Relaxed surfaces of SbSc4S3 (R-3m)

Miller indices refer to the conventional cell with roughly a = 3.8 Å, c = 37.7 Å. A slab's termination, or an adsorbate's site, needn't be the most stable one. Unless it was free, the lattice is the bulk crystal's, which may come from another functional.

A (01-18) slab (12 S, 4 Sb and 16 Sc atoms), relaxed in r2SCAN:
32
Lattice="3.7875 0 0 0 15.2526 0 0 0 23.3145" pbc="T T F"
Sb 1.894 5.905 7.204
S 1.894 1.812 7.483
Sc 0 3.709 7.597
S 1.894 9.83 7.641
S 1.894 13.419 7.63
Sc 0 8.003 7.813
Sc 0 15.237 7.923
Sc 0 11.624 7.969
Sc 1.894 1.731 10.152
Sb 0 3.937 10.322
Sc 1.894 6.106 10.307
S 0 7.912 10.322
Sc 1.894 9.747 10.321
Sc 1.894 13.451 10.344
S 0 11.595 10.424
S 0 15.232 10.415
S 1.894 6.073 12.9
S 1.894 9.71 12.89
Sb 1.894 2.114 12.992
Sc 0 7.853 12.97
Sc 0 11.558 12.994
S 1.894 13.393 12.992
Sc 0 15.198 13.007
Sc 0 4.321 13.163
Sc 1.894 9.68 15.345
Sc 1.894 6.067 15.391
Sc 1.894 13.301 15.502
Sc 1.894 2.342 15.718
S 0 7.885 15.685
S 0 11.474 15.674
S 0 4.24 15.832
Sb 0 0.147 16.11

A (01-18) slab with OH added as an adsorbate (1 H, 1 O, 24 S, 8 Sb and 32 Sc atoms), relaxed in r2SCAN with the first 32 atoms held:
66
Lattice="7.575 0 0 0 15.2526 0 0 0 23.3145" pbc="T T F"
Sb 1.894 5.905 5.954
Sb 5.681 5.905 5.954
S 1.894 1.812 6.233
S 5.681 1.812 6.233
Sc 0 3.709 6.347
Sc 3.788 3.709 6.347
S 1.894 9.83 6.391
S 5.681 9.83 6.391
S 1.894 13.419 6.38
S 5.681 13.419 6.38
Sc 0 8.003 6.563
Sc 3.788 8.003 6.563
Sc 0 11.624 6.719
Sc 3.788 11.624 6.719
Sc 0 15.237 6.673
Sc 3.788 15.237 6.673
Sc 1.894 1.731 8.902
Sc 5.681 1.731 8.902
Sb 0 3.937 9.072
Sb 3.788 3.937 9.072
Sc 1.894 6.106 9.057
Sc 5.681 6.106 9.057
S 0 7.912 9.072
S 3.788 7.912 9.072
Sc 1.894 9.747 9.071
Sc 5.681 9.747 9.071
Sc 1.894 13.451 9.094
Sc 5.681 13.451 9.094
S 0 11.595 9.174
S 3.788 11.595 9.174
S 0 15.232 9.165
S 3.788 15.232 9.165
S 5.681 6.067 11.641
S 5.681 9.715 11.638
Sb 1.894 2.117 11.741
Sb 5.681 2.112 11.74
S 1.894 6.081 11.653
Sc 3.804 7.854 11.69
Sc 7.558 7.854 11.69
Sc 3.809 11.572 11.706
Sc 7.554 11.572 11.706
S 1.894 13.39 11.738
S 5.681 13.407 11.742
Sc 0.002 15.202 11.744
Sc 3.786 15.202 11.744
S 1.894 9.721 11.774
Sc 3.797 4.314 11.903
Sc 7.566 4.314 11.903
Sc 5.681 6.034 14.128
Sc 1.894 6.065 14.144
Sc 5.681 9.68 14.091
Sc 1.894 13.332 14.245
Sc 5.681 13.363 14.255
S 3.813 7.864 14.373
S 7.549 7.864 14.373
S 3.812 11.517 14.365
S 7.55 11.517 14.365
Sc 1.894 2.36 14.466
Sc 5.681 2.359 14.464
S 0.004 4.239 14.579
S 3.783 4.239 14.579
Sc 1.894 9.677 14.637
Sb 0.005 0.168 14.865
Sb 3.783 0.168 14.865
O 1.894 9.708 16.491
H 1.886 9.978 17.406

A (01-18) slab with O2H added as an adsorbate (1 H, 2 O, 24 S, 8 Sb and 32 Sc atoms), relaxed in r2SCAN with the first 32 atoms held:
67
Lattice="7.575 0 0 0 15.2526 0 0 0 23.3145" pbc="T T F"
Sb 1.894 5.905 5.954
Sb 5.681 5.905 5.954
S 1.894 1.812 6.233
S 5.681 1.812 6.233
Sc 0 3.709 6.347
Sc 3.788 3.709 6.347
S 1.894 9.83 6.391
S 5.681 9.83 6.391
S 1.894 13.419 6.38
S 5.681 13.419 6.38
Sc 0 8.003 6.563
Sc 3.788 8.003 6.563
Sc 0 11.624 6.719
Sc 3.788 11.624 6.719
Sc 0 15.237 6.673
Sc 3.788 15.237 6.673
Sc 1.894 1.731 8.902
Sc 5.681 1.731 8.902
Sb 0 3.937 9.072
Sb 3.788 3.937 9.072
Sc 1.894 6.106 9.057
Sc 5.681 6.106 9.057
S 0 7.912 9.072
S 3.788 7.912 9.072
Sc 1.894 9.747 9.071
Sc 5.681 9.747 9.071
Sc 1.894 13.451 9.094
Sc 5.681 13.451 9.094
S 0 11.595 9.174
S 3.788 11.595 9.174
S 0 15.232 9.165
S 3.788 15.232 9.165
S 1.892 6.057 11.648
S 1.894 9.702 11.634
S 5.682 9.706 11.634
S 5.679 6.059 11.657
Sc 3.796 7.855 11.707
Sc 7.563 7.855 11.711
Sc -0.001 11.547 11.726
Sc 3.795 11.545 11.724
S 1.901 13.379 11.736
S 5.683 13.379 11.74
Sc 7.567 15.19 11.745
Sb 1.893 2.096 11.753
Sc 3.805 15.199 11.756
Sb 5.684 2.083 11.902
Sc 3.813 4.266 11.886
Sc 7.547 4.272 11.903
Sc 1.882 6.107 14.133
Sc 1.892 9.658 14.086
Sc 5.684 9.658 14.087
Sc 5.678 6.084 14.152
Sc 1.903 13.278 14.245
Sc 5.693 13.286 14.252
S 3.787 7.884 14.417
S 7.569 7.886 14.427
S 0.005 11.455 14.409
S 3.794 11.453 14.407
Sc 1.901 2.328 14.479
S 3.726 4.292 14.493
S 0.038 4.266 14.558
Sb 0.028 0.099 14.791
Sb 3.785 0.104 14.858
Sc 5.675 2.411 14.967
O 5.104 3.09 16.726
O 6.162 2.14 17.082
H 5.663 1.372 17.405

A (01-18) slab (24 S, 8 Sb and 32 Sc atoms), relaxed in r2SCAN with the first 32 atoms held:
64
Lattice="7.575 0 0 0 15.2526 0 0 0 23.3145" pbc="T T F"
Sb 1.894 5.905 5.954
Sb 5.681 5.905 5.954
S 1.894 1.812 6.233
S 5.681 1.812 6.233
Sc 0 3.709 6.347
Sc 3.788 3.709 6.347
S 1.894 9.83 6.391
S 5.681 9.83 6.391
S 1.894 13.419 6.38
S 5.681 13.419 6.38
Sc 0 8.003 6.563
Sc 3.788 8.003 6.563
Sc 0 11.624 6.719
Sc 3.788 11.624 6.719
Sc 0 15.237 6.673
Sc 3.788 15.237 6.673
Sc 1.894 1.731 8.902
Sc 5.681 1.731 8.902
Sb 0 3.937 9.072
Sb 3.788 3.937 9.072
Sc 1.894 6.106 9.057
Sc 5.681 6.106 9.057
S 0 7.912 9.072
S 3.788 7.912 9.072
Sc 1.894 9.747 9.071
Sc 5.681 9.747 9.071
Sc 1.894 13.451 9.094
Sc 5.681 13.451 9.094
S 0 11.595 9.174
S 3.788 11.595 9.174
S 0 15.232 9.165
S 3.788 15.232 9.165
S 1.893 9.714 11.64
S 5.681 9.713 11.64
Sb 1.893 2.116 11.742
Sb 5.681 2.115 11.742
S 1.894 6.076 11.651
S 5.681 6.076 11.65
Sc 3.788 7.857 11.717
Sc 7.574 7.856 11.718
Sc 3.789 11.565 11.744
Sc 7.573 11.565 11.744
S 1.894 13.395 11.741
S 5.681 13.397 11.74
Sc 0 15.198 11.761
Sc 3.787 15.199 11.761
Sc -0.001 4.319 11.912
Sc 3.788 4.318 11.911
Sc 1.893 6.065 14.142
Sc 5.682 6.065 14.141
Sc 1.893 9.682 14.096
Sc 5.681 9.682 14.095
Sc 1.893 13.306 14.254
Sc 5.681 13.305 14.253
S 0 7.886 14.433
S 3.787 7.885 14.432
S 0 11.476 14.424
S 3.787 11.476 14.424
Sc 1.893 2.342 14.469
Sc 5.681 2.344 14.469
S 0 4.239 14.582
S 3.787 4.24 14.581
Sb 3.787 0.149 14.862
Sb 7.574 0.149 14.862
